Relaxed point defects in SbCsLa2S2 (P-3m1)

Each is one defect in a periodic cell, named by the atoms that it adds and removes. Nearby atoms may have rearranged, and its site needn't be the most stable one. Unless it was free, the lattice is the bulk crystal's, which may come from another functional.

S in place of one La atom (Cs9La17S19Sb9, charge -5), relaxed in r2SCAN+rVV10:
54
Lattice="-13.289 0 0 -6.6445 -11.5086 0 -6.6445 3.8362 11.787" pbc="T T T"
La -13.285 -5.115 1.818
La -15.582 -8.989 1.915
La -11.011 -8.985 1.926
La -8.811 -5.156 1.919
La -4.5 -5.169 1.916
La -11.082 -1.215 1.912
La -2.214 -1.205 1.923
La -6.665 -1.287 1.956
S -13.294 -10.227 3.335
S -11.145 -6.365 3.299
S -15.42 -6.348 3.257
S -13.296 -2.625 3.293
S -4.437 -2.564 3.336
S -6.659 -5.856 3.411
S -8.867 -2.566 3.355
S -10.604 0.991 3.412
S -2.667 1.021 3.483
S -19.693 -8.84 5.139
Cs -13.255 -7.715 5.787
Cs -9.029 -7.584 5.758
Cs -15.515 -3.788 5.783
Cs -11.066 -3.831 5.789
Cs -13.321 -0.222 5.756
Cs -17.269 -7.386 5.857
Cs -6.646 -3.785 5.881
Cs -4.568 -0.078 5.875
Cs -8.823 -0.019 5.888
S -13.306 -5.124 8.243
S -22.176 -5.093 8.301
S -17.718 -5.066 8.341
S -15.543 -1.306 8.302
S -11.075 -1.316 8.304
S -17.766 2.543 8.3
S -8.816 2.543 8.337
S -19.953 -1.287 8.381
S -13.314 2.533 8.487
La -19.952 -6.43 9.693
La -15.504 1.283 9.703
La -11.11 1.28 9.691
La -15.489 -6.383 9.796
La -11.11 -6.394 9.778
La -17.707 -2.57 9.797
La -13.311 -2.596 9.785
La -8.903 -2.579 9.783
La -6.654 1.291 9.794
Sb -22.144 -7.68 11.678
Sb -17.746 -7.686 11.693
Sb -13.299 -7.641 11.723
Sb -19.944 -3.885 11.704
Sb -15.489 -3.854 11.719
Sb -11.112 -3.857 11.698
Sb -17.688 0.019 11.707
Sb -13.298 0.015 11.685
Sb -8.907 0.018 11.71

Sb in place of one S atom (Cs9La18S17Sb10, charge -1), loosely relaxed in r2SCAN+rVV10:
54
Lattice="-13.289 0 0 -6.6445 -11.5086 0 -6.6445 3.8362 11.787" pbc="T T T"
Sb -19.935 -11.497 0.016
Sb -17.725 -7.673 0.015
Sb -13.291 -7.657 0.028
Sb -8.85 -7.675 0.017
Sb -15.496 -3.841 0.026
Sb -11.084 -3.844 0.028
Sb -6.646 -3.832 0.01
Sb -8.859 0.001 0.012
Sb -4.431 0.001 0.013
La -15.502 -8.955 1.989
La -11.076 -8.955 1.985
La -19.93 -8.946 2.024
La -17.729 -5.102 1.99
La -13.285 -5.109 1.987
La -8.851 -5.1 1.986
La -11.063 -1.271 1.987
La -6.642 -1.272 1.993
La -2.226 -1.266 1.988
S -17.708 -10.233 3.416
S -13.288 -10.225 3.437
S -8.867 -10.227 3.416
S -15.48 -6.374 3.381
S -11.094 -6.378 3.384
S -6.646 -6.381 3.417
S -13.292 -2.578 3.381
S -8.856 -2.551 3.438
S -4.431 -2.551 3.438
Cs -17.532 -7.573 5.822
Cs -9.04 -7.569 5.824
Cs -13.287 -0.206 5.821
Cs -13.29 -7.667 5.898
Cs -19.934 -3.884 5.921
Cs -15.504 -3.838 5.898
Cs -11.077 -3.836 5.9
Cs -17.68 0.023 5.917
Cs -8.896 0.022 5.918
Sb -13.292 2.561 8.111
S -22.188 -5.07 8.386
S -17.684 -5.068 8.388
S -13.292 -5.116 8.375
S -19.934 -1.278 8.373
S -15.531 -1.336 8.385
S -11.049 -1.338 8.387
S -17.781 2.565 8.384
S -8.796 2.561 8.39
La -15.514 -6.4 9.805
La -11.067 -6.399 9.804
La -19.932 -6.341 9.808
La -22.143 -2.559 9.817
La -17.722 -2.557 9.817
La -13.291 -2.547 9.803
La -15.555 1.253 9.796
La -11.032 1.253 9.798
La -6.64 1.277 9.817

Sb in place of one Cs atom (Cs8La18S18Sb10, charge -2), relaxed in r2SCAN+rVV10:
54
Lattice="-13.289 0 0 -6.6445 -11.5086 0 -6.6445 3.8362 11.787" pbc="T T T"
Sb -13.28 -7.658 0.062
La -8.855 -5.127 1.944
La -4.419 -5.123 1.94
La -19.926 -8.978 1.983
La -15.512 -8.984 1.968
La -11.052 -8.984 1.966
La -13.29 -5.087 1.964
La -15.485 -1.283 1.976
La -11.08 -1.277 1.978
La -6.637 -1.282 1.969
S -17.686 -10.233 3.309
S -8.879 -10.231 3.302
S -13.283 -10.257 3.423
S -15.507 -6.405 3.388
S -11.068 -6.398 3.389
S -6.636 -6.387 3.376
S -13.282 -2.58 3.364
S -8.855 -2.576 3.389
S -4.425 -2.576 3.388
Cs -22.105 -7.754 5.844
Cs -17.752 -7.754 5.842
Cs -13.284 -7.707 5.855
Cs -19.927 -3.839 5.89
Cs -15.461 -3.827 5.856
Cs -11.117 -3.807 5.859
Cs -17.464 -0.011 5.89
Cs -9.09 -0.019 5.885
Sb -13.34 0.772 7.223
S -13.285 -5.155 8.337
S -17.717 -5.133 8.347
S -19.924 -1.281 8.32
S -17.731 2.55 8.328
S -8.851 2.547 8.318
S -19.913 -8.556 8.377
S -22.142 -5.128 8.352
S -15.623 -1.554 8.372
S -10.927 -1.531 8.396
La -15.431 1.228 9.639
La -11.157 1.213 9.616
La -13.283 -2.523 9.705
La -15.52 -6.409 9.762
La -11.059 -6.406 9.764
La -22.107 -2.587 9.811
La -17.74 -2.582 9.812
La -6.648 1.252 9.75
La -19.933 -6.299 9.89
Sb -17.7 0.008 11.741
Sb -8.876 0.011 11.74
Sb -11.064 3.785 11.749
Sb -6.642 3.819 11.745
Sb -15.479 -3.856 11.765
Sb -11.081 -3.856 11.767
Sb -13.288 0 11.758
Sb -15.505 3.789 11.75

Sb in place of one La atom (Cs9La17S18Sb10, charge -2), relaxed in r2SCAN+rVV10:
54
Lattice="-13.289 0 0 -6.6445 -11.5086 0 -6.6445 3.8362 11.787" pbc="T T T"
Sb -15.525 -11.491 0.007
Sb -11.087 -11.502 0.001
Sb -13.292 -7.665 0.011
Sb -17.531 -7.579 0.033
Sb -9.051 -7.619 0.024
Sb -6.646 -3.858 0.008
Sb -11.052 -3.82 0.007
Sb -2.234 -3.818 0.012
Sb -13.329 -0.185 0.012
Sb -6.653 -8.953 0.818
La -13.293 -5.101 1.984
La -6.653 -1.279 1.989
La -15.5 -8.976 2.068
La -11.083 -8.989 2.071
La -17.748 -5.105 2.071
La -8.819 -5.114 2.071
La -15.551 -1.238 2.071
La -11.05 -1.236 2.071
S -8.86 -2.553 3.433
S -4.465 -2.541 3.446
S -13.3 -10.27 3.459
S -15.482 -6.371 3.467
S -11.103 -6.371 3.46
S -13.297 -2.552 3.46
S -6.652 -6.069 3.581
S -10.776 1.116 3.579
S -2.536 1.119 3.604
Cs -22.083 -7.708 5.804
Cs -17.807 -7.716 5.797
Cs -13.297 0.117 5.794
Cs -13.29 -7.711 5.909
Cs -15.518 -3.82 5.911
Cs -11.07 -3.82 5.915
Cs -6.656 -3.734 5.947
Cs -17.807 -0.07 5.964
Cs -8.797 -0.066 5.958
S -13.296 -5.129 8.292
S -22.175 -5.133 8.38
S -17.712 -5.122 8.372
S -19.945 -1.289 8.402
S -15.471 -1.285 8.387
S -11.117 -1.282 8.386
S -17.708 2.574 8.377
S -13.296 2.565 8.383
S -8.876 2.563 8.371
La -19.949 -6.386 9.805
La -15.48 -6.378 9.834
La -17.732 -2.545 9.781
La -8.87 -2.549 9.782
La -15.505 1.279 9.8
La -11.09 1.273 9.805
La -6.65 1.263 9.778
La -11.142 -6.362 9.857
La -13.294 -2.64 9.872

Cs in place of one S atom (Cs10La18S17Sb9, charge +3), loosely relaxed in r2SCAN+rVV10:
54
Lattice="-13.289 0 0 -6.6445 -11.5086 0 -6.6445 3.8362 11.787" pbc="T T T"
Sb -13.287 -7.462 0.105
Sb -15.318 -3.943 0.113
Sb -11.25 -3.941 0.109
La -6.645 -8.946 1.926
La -15.519 -8.956 1.984
La -11.051 -8.955 1.985
La -17.73 -5.122 1.986
La -8.843 -5.123 1.987
La -15.497 -1.255 1.988
La -11.075 -1.26 1.984
La -6.639 -1.275 1.977
La -13.285 -5.115 2.267
S -17.725 -10.222 3.39
S -13.288 -10.209 3.357
S -8.848 -10.221 3.397
S -15.557 -6.421 3.432
S -11.014 -6.418 3.437
S -6.641 -6.4 3.393
S -8.868 -2.56 3.358
S -4.416 -2.562 3.36
S -13.283 -2.494 3.434
Cs -17.566 -7.592 5.749
Cs -13.285 -0.165 5.748
Cs -9.004 -7.591 5.754
Cs -13.288 -7.732 5.919
Cs -15.557 -3.811 5.92
Cs -11.019 -3.807 5.919
Cs -6.644 -3.808 5.856
Cs -8.83 -0.015 5.856
Cs -4.454 -0.014 5.854
S -13.287 -5.12 8.342
Cs -13.275 2.546 8.277
S -22.071 -5.17 8.369
S -17.799 -5.182 8.362
S -19.931 -1.281 8.378
S -15.49 -1.186 8.356
S -11.084 -1.183 8.365
S -17.636 2.515 8.361
S -8.952 2.522 8.365
La -17.698 -2.572 9.726
La -8.878 -2.568 9.728
La -6.646 1.297 9.73
La -15.505 -6.394 9.768
La -11.072 -6.403 9.764
La -13.29 -2.56 9.76
La -19.934 -5.991 10.09
La -15.862 1.07 10.089
La -10.714 1.07 10.097
Sb -22.099 -7.7 11.688
Sb -17.755 -7.692 11.703
Sb -15.518 -3.823 11.745
Sb -11.059 -3.828 11.745
Sb -13.289 0.059 11.685
Sb -6.643 3.819 11.747

Cs in place of one Sb atom (Cs10La18S18Sb8, charge +4), relaxed in r2SCAN+rVV10:
54
Lattice="-13.289 0 0 -6.6445 -11.5086 0 -6.6445 3.8362 11.787" pbc="T T T"
La -8.875 -5.121 1.923
La -4.414 -5.121 1.921
La -6.645 -1.261 1.923
La -15.493 -8.943 1.988
La -11.079 -8.947 1.987
La -13.286 -5.115 1.986
La -19.931 -8.679 2.217
La -15.737 -1.409 2.211
La -10.839 -1.41 2.213
S -17.808 -10.278 3.293
S -8.762 -10.279 3.291
S -13.288 -2.442 3.29
S -13.287 -10.265 3.368
S -15.531 -6.37 3.365
S -11.047 -6.375 3.364
S -6.645 -6.269 3.452
S -8.755 -2.618 3.452
S -4.53 -2.616 3.453
Cs -17.694 -7.707 5.879
Cs -13.287 -7.675 5.852
Cs -8.885 -7.709 5.878
Cs -15.452 -3.838 5.879
Cs -11.124 -3.837 5.878
Cs -6.643 -3.833 5.865
Cs -13.289 0.002 5.911
Cs -8.885 0.034 5.878
Cs -4.403 0.038 5.877
S -22.028 -5.046 8.281
S -17.838 -5.044 8.284
S -19.933 -1.415 8.286
S -15.528 -1.296 8.39
S -11.053 -1.301 8.391
S -13.293 2.587 8.389
S -13.291 -5.235 8.471
S -17.814 2.611 8.467
S -8.769 2.606 8.464
La -15.758 -6.254 9.521
La -10.82 -6.25 9.52
La -6.644 0.993 9.521
La -19.932 -6.41 9.821
La -17.705 -2.55 9.822
La -13.297 -2.557 9.772
La -8.873 -2.55 9.823
La -15.5 1.27 9.772
La -11.086 1.27 9.769
Cs -13.286 -7.662 11.701
Sb -22.284 -7.667 11.766
Sb -17.584 -7.673 11.766
Sb -15.438 -3.957 11.771
Sb -11.138 -3.96 11.769
Sb -19.933 -3.833 11.785
Sb -13.291 -0.003 11.757
Sb -17.789 0.118 11.765
Sb -8.789 0.121 11.763

Cs in place of one La atom (Cs10La17S18Sb9, charge -2), relaxed in r2SCAN+rVV10:
54
Lattice="-13.289 0 0 -6.6445 -11.5086 0 -6.6445 3.8362 11.787" pbc="T T T"
La -13.289 -5.112 1.941
La -15.515 -8.972 1.973
La -11.063 -8.973 1.973
La -8.835 -5.109 1.971
La -4.456 -5.112 1.972
La -11.06 -1.257 1.971
La -6.643 -1.277 1.973
La -2.228 -1.252 1.971
Cs -19.935 -8.949 2.475
S -13.289 -10.231 3.378
S -15.494 -6.385 3.396
S -11.084 -6.385 3.396
S -13.289 -2.563 3.396
S -4.432 -2.551 3.377
S -8.852 -2.549 3.379
S -6.645 -5.905 3.605
S -10.651 1.038 3.609
S -2.639 1.039 3.612
Cs -17.731 -7.675 5.831
Cs -8.846 -7.676 5.827
Cs -13.29 0.012 5.829
Cs -13.288 -7.699 5.858
Cs -15.524 -3.823 5.857
Cs -11.054 -3.824 5.858
Cs -6.642 -3.648 5.944
Cs -8.695 -0.093 5.944
Cs -4.596 -0.097 5.944
S -22.15 -5.128 8.324
S -17.717 -5.128 8.325
S -13.292 -5.119 8.325
S -15.496 -1.277 8.324
S -11.084 -1.275 8.325
S -17.71 2.561 8.322
S -13.292 2.553 8.31
S -8.87 2.561 8.324
S -19.932 -1.278 8.465
La -19.935 -6.394 9.753
La -15.487 -6.387 9.811
La -11.097 -6.387 9.812
La -17.695 -2.574 9.797
La -13.291 -2.587 9.815
La -8.884 -2.574 9.795
La -15.513 1.272 9.754
La -11.071 1.273 9.756
La -6.646 1.3 9.797
Sb -22.134 -7.678 11.737
Sb -17.734 -7.679 11.737
Sb -15.531 -3.817 11.749
Sb -11.04 -3.815 11.742
Sb -13.29 0.017 11.735
Sb -6.644 3.801 11.745
Sb -19.934 -3.851 11.757
Sb -17.706 0.008 11.758
Sb -8.874 0.009 11.76

La in place of one S atom (Cs9La19S17Sb9, charge +1, atomic moments summing to 1.7 μB), relaxed in r2SCAN+rVV10:
54
Lattice="-13.289 0 0 -6.6445 -11.5086 0 -6.6445 3.8362 11.787" pbc="T T T"
Sb -13.281 -7.571 0.041
Sb -15.419 -3.869 0.018
Sb -11.154 -3.879 0.022
La -15.511 -8.968 1.965
La -11.051 -8.965 1.972
La -19.928 -8.949 1.965
La -8.84 -5.118 1.973
La -4.438 -5.117 1.971
La -11.06 -1.258 1.962
La -6.637 -1.272 1.981
La -2.214 -1.259 1.968
La -13.287 -5.12 2.09
S -17.711 -10.231 3.381
S -13.284 -10.215 3.378
S -8.857 -10.234 3.384
S -15.517 -6.403 3.385
S -11.056 -6.394 3.394
S -6.639 -6.376 3.375
S -8.86 -2.559 3.376
S -4.418 -2.561 3.377
S -13.279 -2.547 3.372
Cs -17.583 -7.584 5.795
Cs -8.986 -7.595 5.784
Cs -13.29 -0.227 5.776
Cs -13.289 -7.692 5.888
Cs -15.516 -3.833 5.882
Cs -11.052 -3.827 5.88
Cs -6.638 -3.846 5.876
Cs -17.694 0.01 5.879
Cs -8.881 0.015 5.877
La -13.369 2.537 8.154
S -13.285 -5.12 8.339
S -17.736 2.561 8.345
S -22.148 -5.091 8.358
S -17.708 -5.095 8.353
S -19.928 -1.282 8.35
S -15.512 -1.306 8.354
S -11.056 -1.3 8.366
S -8.845 2.56 8.356
La -6.646 1.287 9.748
La -15.505 -6.392 9.769
La -11.071 -6.394 9.764
La -17.708 -2.562 9.757
La -13.288 -2.566 9.763
La -8.864 -2.558 9.753
La -19.929 -6.139 9.925
La -15.72 1.146 9.928
La -10.882 1.153 9.921
Sb -22.117 -7.69 11.718
Sb -17.736 -7.686 11.734
Sb -13.29 0.031 11.727
Sb -13.283 -7.673 11.76
Sb -15.502 -3.83 11.765
Sb -11.066 -3.832 11.762

La in place of one S atom (Cs9La19S17Sb9, charge +3, atomic moments summing to 0.8 μB), relaxed in r2SCAN+rVV10:
54
Lattice="-13.289 0 0 -6.6445 -11.5086 0 -6.6445 3.8362 11.787" pbc="T T T"
Sb -11.191 -3.903 0.033
Sb -13.29 -7.52 0.063
Sb -15.371 -3.912 0.055
La -6.64 -8.944 1.919
La -15.533 -8.938 1.963
La -11.038 -8.937 1.954
La -17.719 -5.149 1.97
La -8.853 -5.147 1.966
La -15.473 -1.26 1.961
La -11.098 -1.261 1.965
La -6.635 -1.272 2.041
La -13.285 -5.115 2.184
S -17.711 -10.23 3.34
S -13.286 -10.216 3.31
S -8.861 -10.232 3.339
S -6.64 -6.382 3.342
S -8.859 -2.559 3.312
S -4.419 -2.562 3.313
S -15.559 -6.423 3.402
S -11.011 -6.421 3.395
S -13.286 -2.491 3.409
Cs -17.751 -7.684 5.847
Cs -13.295 -7.694 5.83
Cs -15.533 -3.833 5.834
Cs -11.044 -3.827 5.838
Cs -6.648 -3.813 5.813
Cs -8.836 -0.017 5.808
Cs -4.45 -0.015 5.796
Cs -22.122 -7.677 5.859
Cs -13.281 0.02 5.861
S -22.175 -5.06 8.295
S -17.704 -5.091 8.29
S -13.288 -5.118 8.281
S -19.926 -1.279 8.341
S -15.532 -1.346 8.277
S -11.037 -1.338 8.292
S -17.788 2.567 8.271
S -8.825 2.562 8.278
La -15.472 -6.377 9.698
La -11.098 -6.376 9.689
La -17.707 -2.57 9.71
La -13.285 -2.589 9.686
La -8.86 -2.564 9.716
La -6.645 1.29 9.707
La -19.933 -5.891 9.822
La -15.944 1.028 9.754
La -10.62 1.02 9.806
La -13.284 2.553 10.016
Sb -17.702 -7.674 11.646
Sb -22.153 -7.698 11.66
Sb -13.283 -7.674 11.713
Sb -15.501 -3.83 11.711
Sb -11.066 -3.831 11.712
Sb -13.304 0.012 11.664

La in place of one S atom (Cs9La19S17Sb9, charge +5), loosely relaxed in r2SCAN+rVV10:
54
Lattice="-13.289 0 0 -6.6445 -11.5086 0 -6.6445 3.8362 11.787" pbc="T T T"
Sb -13.281 -7.412 0.104
Sb -15.287 -3.958 0.098
Sb -11.28 -3.961 0.104
La -6.644 -8.947 1.89
La -15.537 -8.929 1.964
La -11.033 -8.929 1.963
La -8.858 -5.157 1.974
La -17.721 -5.149 1.968
La -15.464 -1.263 1.977
La -11.111 -1.261 1.981
La -6.646 -1.283 2.071
La -13.288 -5.11 2.337
S -17.71 -10.226 3.308
S -13.286 -10.208 3.269
S -8.863 -10.231 3.313
S -6.641 -6.387 3.313
S -8.872 -2.567 3.289
S -4.416 -2.564 3.284
S -15.595 -6.438 3.418
S -10.978 -6.441 3.427
S -13.284 -2.456 3.44
Cs -17.716 -7.679 5.807
Cs -13.289 -7.729 5.845
Cs -8.849 -7.68 5.809
Cs -6.641 -3.817 5.794
Cs -13.285 0.018 5.8
Cs -8.83 -0.011 5.789
Cs -4.453 -0.012 5.787
Cs -15.562 -3.812 5.851
Cs -11.015 -3.814 5.856
S -22.127 -5.122 8.304
S -17.735 -5.119 8.303
S -13.289 -5.115 8.274
S -19.932 -1.283 8.34
S -15.51 -1.268 8.286
S -11.064 -1.266 8.298
S -17.722 2.546 8.29
S -8.855 2.544 8.299
La -15.467 -6.375 9.679
La -11.109 -6.378 9.675
La -17.689 -2.57 9.664
La -13.293 -2.595 9.67
La -8.88 -2.577 9.667
La -6.636 1.305 9.669
La -19.931 -5.758 9.915
La -16.069 0.957 9.896
La -10.51 0.958 9.901
La -13.295 2.541 9.926
Sb -22.094 -7.715 11.594
Sb -17.769 -7.713 11.602
Sb -13.293 0.07 11.59
Sb -13.287 -7.691 11.7
Sb -15.517 -3.826 11.692
Sb -11.058 -3.824 11.691

La in place of one S atom (Cs9La19S17Sb9, charge -1), relaxed in r2SCAN+rVV10:
54
Lattice="-13.289 0 0 -6.6445 -11.5086 0 -6.6445 3.8362 11.787" pbc="T T T"
Sb -6.646 -3.848 0.02
Sb -8.867 0.004 0.019
Sb -4.415 0.008 0.023
La -13.289 -5.12 1.906
La -15.498 -8.957 1.97
La -11.064 -8.957 1.979
La -19.927 -8.947 1.988
La -17.721 -5.11 1.974
La -8.849 -5.113 1.974
La -15.5 -1.27 1.979
La -11.066 -1.273 1.969
La -6.64 -1.278 1.995
S -17.726 -10.218 3.427
S -13.285 -10.219 3.411
S -8.844 -10.214 3.431
S -15.487 -6.381 3.391
S -11.091 -6.378 3.393
S -6.644 -6.396 3.423
S -13.285 -2.571 3.389
S -8.865 -2.558 3.411
S -4.419 -2.557 3.411
Cs -13.288 -7.662 5.885
Cs -17.645 -7.636 5.896
Cs -8.922 -7.637 5.906
Cs -19.93 -3.869 5.906
Cs -15.487 -3.847 5.88
Cs -11.086 -3.843 5.877
Cs -13.283 -0.11 5.894
Cs -17.686 0.018 5.907
Cs -8.893 0.021 5.908
La -13.288 2.544 8.067
S -22.176 -5.105 8.333
S -17.684 -5.114 8.319
S -19.932 -1.281 8.338
S -15.493 -1.316 8.327
S -11.077 -1.314 8.34
S -17.749 2.582 8.32
S -8.828 2.588 8.318
S -13.285 -5.116 8.365
La -19.93 -6.497 9.788
La -15.519 -6.405 9.774
La -11.057 -6.406 9.774
La -17.709 -2.571 9.757
La -8.868 -2.565 9.759
La -13.289 -2.543 9.779
La -15.436 1.319 9.797
La -11.167 1.335 9.784
La -6.649 1.291 9.759
Sb -19.927 -3.876 11.731
Sb -17.688 0.016 11.727
Sb -8.894 0.027 11.731
Sb -13.287 -7.67 11.777
Sb -15.503 -3.836 11.778
Sb -11.068 -3.835 11.776

La in place of one S atom (Cs9La19S17Sb9, charge +2, atomic moments summing to 1.3 μB), relaxed in r2SCAN+rVV10:
54
Lattice="-13.289 0 0 -6.6445 -11.5086 0 -6.6445 3.8362 11.787" pbc="T T T"
Sb -13.28 -7.54 0.044
Sb -15.381 -3.898 0.045
Sb -11.195 -3.909 0.041
La -6.642 -8.952 1.921
La -15.526 -8.944 1.946
La -4.436 -5.138 1.949
La -11.048 -8.945 1.952
La -8.851 -5.136 1.955
La -15.483 -1.258 1.962
La -11.09 -1.261 1.955
La -6.641 -1.277 2.032
La -13.288 -5.118 2.155
S -17.709 -10.232 3.345
S -13.29 -10.217 3.329
S -6.643 -6.386 3.344
S -8.863 -2.559 3.329
S -4.422 -2.563 3.33
S -8.86 -10.227 3.353
S -15.558 -6.418 3.389
S -11.013 -6.415 3.397
S -13.283 -2.497 3.407
Cs -13.287 -7.686 5.836
Cs -15.517 -3.831 5.838
Cs -11.057 -3.832 5.839
Cs -6.643 -3.822 5.816
Cs -8.843 -0.012 5.818
Cs -4.444 -0.011 5.817
Cs -17.722 -7.68 5.858
Cs -8.849 -7.679 5.861
Cs -13.283 0.012 5.86
S -22.193 -5.056 8.283
S -17.67 -5.061 8.278
S -13.289 -5.119 8.295
S -19.935 -1.284 8.338
S -15.529 -1.339 8.284
S -11.041 -1.344 8.288
S -17.784 2.559 8.282
S -8.789 2.56 8.279
La -15.487 -6.392 9.702
La -11.093 -6.39 9.701
La -17.712 -2.566 9.719
La -13.289 -2.579 9.7
La -8.866 -2.567 9.725
La -6.644 1.283 9.721
La -19.932 -5.939 9.781
La -15.901 1.046 9.81
La -10.679 1.049 9.801
La -13.279 2.572 9.886
Sb -22.136 -7.681 11.667
Sb -17.723 -7.676 11.679
Sb -13.289 -7.675 11.719
Sb -15.502 -3.835 11.718
Sb -11.074 -3.836 11.717
Sb -13.289 0.018 11.661

La in place of one S atom (Cs9La19S17Sb9, charge +4, atomic moments summing to 0.3 μB), loosely relaxed in r2SCAN+rVV10:
54
Lattice="-13.289 0 0 -6.6445 -11.5086 0 -6.6445 3.8362 11.787" pbc="T T T"
Sb -13.28 -7.508 0.057
Sb -15.353 -3.911 0.062
Sb -11.211 -3.917 0.056
La -6.64 -8.952 1.908
La -15.542 -8.927 1.961
La -11.037 -8.931 1.97
La -17.714 -5.157 1.971
La -8.861 -5.161 1.979
La -15.461 -1.258 1.98
La -11.115 -1.259 1.983
La -6.644 -1.285 2.056
La -13.288 -5.117 2.221
S -17.706 -10.228 3.328
S -13.293 -10.217 3.286
S -8.862 -10.228 3.33
S -6.639 -6.386 3.326
S -8.867 -2.561 3.302
S -4.418 -2.564 3.296
S -15.565 -6.427 3.396
S -11.008 -6.426 3.404
S -13.285 -2.49 3.417
Cs -22.118 -7.692 5.847
Cs -17.742 -7.689 5.847
Cs -13.29 -7.705 5.826
Cs -15.539 -3.825 5.829
Cs -11.04 -3.824 5.832
Cs -6.642 -3.809 5.798
Cs -13.288 0.04 5.847
Cs -8.83 -0.011 5.798
Cs -4.456 -0.012 5.795
S -22.176 -5.076 8.293
S -17.687 -5.084 8.288
S -13.292 -5.118 8.265
S -19.934 -1.282 8.348
S -15.518 -1.32 8.281
S -11.053 -1.315 8.289
S -17.771 2.564 8.281
S -8.81 2.563 8.283
La -15.455 -6.375 9.684
La -11.123 -6.372 9.681
La -17.701 -2.567 9.697
La -13.288 -2.608 9.677
La -8.873 -2.566 9.705
La -6.643 1.295 9.701
La -19.931 -5.824 9.781
La -15.998 0.996 9.79
La -10.566 0.993 9.793
La -13.283 2.554 10.163
Sb -22.16 -7.678 11.638
Sb -17.704 -7.672 11.647
Sb -13.292 -0.011 11.638
Sb -13.286 -7.683 11.715
Sb -15.506 -3.831 11.708
Sb -11.069 -3.83 11.704

La in place of one Sb atom (Cs9La19S18Sb8, charge +2), loosely relaxed in r2SCAN+rVV10:
54
Lattice="-13.289 0 0 -6.6445 -11.5086 0 -6.6445 3.8362 11.787" pbc="T T T"
Sb -15.698 -11.486 0.041
Sb -8.821 -7.756 0.007
Sb -13.316 -7.641 0.006
Sb -4.467 -7.64 0.026
Sb -11.079 -3.829 0.01
Sb -6.671 -3.811 0.004
La -12.639 -1.11 0.02
La -15.516 -8.886 2.042
La -11.097 -8.904 1.995
La -8.829 -5.182 1.983
La -13.295 -5.081 1.968
La -4.445 -5.102 1.988
La -6.643 -1.249 1.972
La -19.899 -9.016 2.056
La -2.457 -1.22 2.094
La -10.693 -1.333 2.413
S -13.267 -2.282 3.028
S -13.3 -10.21 3.407
S -8.891 -10.198 3.432
S -6.618 -6.479 3.366
S -15.493 -6.304 3.419
S -11.106 -6.343 3.414
S -17.648 -10.166 3.536
S -4.47 -2.534 3.456
S -8.602 -2.701 3.579
Cs -13.307 -7.664 5.899
Cs -8.927 -7.674 5.899
Cs -17.742 -7.631 5.902
Cs -19.824 -4.045 5.91
Cs -15.495 -3.793 5.905
Cs -11.104 -3.777 5.883
Cs -13.305 0.014 5.898
Cs -8.843 -0.034 5.899
Cs -4.477 0.049 5.91
S -19.953 -1.549 8.227
S -22.172 -5.085 8.34
S -8.965 2.517 8.266
S -17.672 -5.193 8.446
S -13.313 -5.087 8.355
S -11.098 -1.276 8.388
S -15.546 -1.244 8.384
S -13.38 2.589 8.37
S -17.95 2.655 8.75
La -6.797 0.945 9.41
La -11.028 -6.167 9.701
La -15.473 -6.467 9.75
La -19.958 -6.379 9.805
La -17.691 -2.623 9.821
La -8.902 -2.557 9.828
La -13.331 -2.529 9.799
La -15.535 1.287 9.824
La -11.14 1.31 9.753
Sb -17.748 -7.636 11.77
Sb -8.805 0.169 11.754

La in place of one Sb atom (Cs9La19S18Sb8, charge +4), loosely relaxed in r2SCAN+rVV10:
54
Lattice="-13.289 0 0 -6.6445 -11.5086 0 -6.6445 3.8362 11.787" pbc="T T T"
Sb -17.864 -7.837 0.073
Sb -8.719 -7.839 0.063
La -6.669 -10.332 0.564
La -15.514 -9.028 1.963
La -11.061 -9.022 1.961
La -13.286 -5.224 1.994
La -17.658 -5.041 1.964
La -8.914 -5.039 1.972
La -15.574 -1.494 2.015
La -11.001 -1.493 2.027
La -6.644 -1.306 1.964
La -19.932 -8.159 2.648
S -18.08 -10.3 3
S -8.5 -10.299 3.008
S -13.29 -2.612 3.342
S -13.285 -10.285 3.376
S -15.554 -6.484 3.366
S -11.016 -6.485 3.364
S -8.875 -2.533 3.419
S -4.414 -2.527 3.413
S -6.637 -5.743 3.73
Cs -13.289 -7.72 5.848
Cs -13.287 -0.077 5.84
Cs -22.133 -7.698 5.91
Cs -17.732 -7.697 5.908
Cs -15.472 -3.923 5.88
Cs -11.107 -3.924 5.882
Cs -17.674 0.007 5.882
Cs -8.899 0.006 5.885
Cs -6.639 -3.478 6.022
S -22.067 -5.131 8.314
S -17.807 -5.135 8.312
S -17.697 2.501 8.33
S -8.885 2.499 8.327
S -15.518 -1.387 8.366
S -11.063 -1.388 8.365
S -13.291 2.488 8.359
S -19.939 -1.187 8.507
S -13.293 -5.323 8.567
La -24.161 -6.441 9.543
La -15.71 -6.442 9.547
La -11.085 1.182 9.75
La -19.935 -6.483 9.794
La -22.128 -2.585 9.797
La -17.741 -2.58 9.797
La -13.289 -2.608 9.761
La -15.497 1.182 9.751
La -6.646 1.349 9.8
Sb -19.932 -3.928 11.785
Sb -22.113 -0.054 11.757
Sb -17.754 -0.052 11.758
Sb -13.293 -0.07 11.77
Sb -15.613 3.76 11.755
Sb -10.97 3.764 11.756
